Relaxed structures from a DFT study of the gas-phase protolysis Pt(MeCp)(CH3)3 + HCl → Pt(CH3)3Cl + MeCpH; MeCpH: 1-methylcyclopentadiene

They can include metastable forms and fragments. Learned potentials proposed many of the starting structures.

The products' complex (9 C, 1 Cl, 17 H and 1 Pt atoms, singlet), relaxed in ωB97X-D3(BJ):
28
pbc="F F F"
Pt 0.734 1.246 -0.654
C 2.403 2.363 -0.479
H 3.161 1.917 0.18
H 2.821 2.556 -1.476
H 2.059 3.319 -0.048
C 1.094 0.481 1.201
H 0.736 1.214 1.947
H 0.558 -0.47 1.348
H 2.162 0.301 1.393
C 1.903 -0.267 -1.299
H 1.835 -0.224 -2.395
H 2.942 -0.133 -0.973
H 1.505 -1.213 -0.908
C -1.867 -2.443 1.68
H -1.254 -2.189 2.561
H -1.566 -3.44 1.327
H -2.914 -2.496 2.02
C -1.705 -1.414 0.606
C -2.081 0.035 0.795
H -3.178 0.131 0.905
C -1.659 0.686 -0.498
H -1.944 1.695 -0.807
C -1.203 -0.29 -1.347
H -0.986 -0.145 -2.406
C -1.213 -1.581 -0.643
H -0.872 -2.525 -1.075
Cl 0.167 2.404 -2.658
H -1.638 0.48 1.7
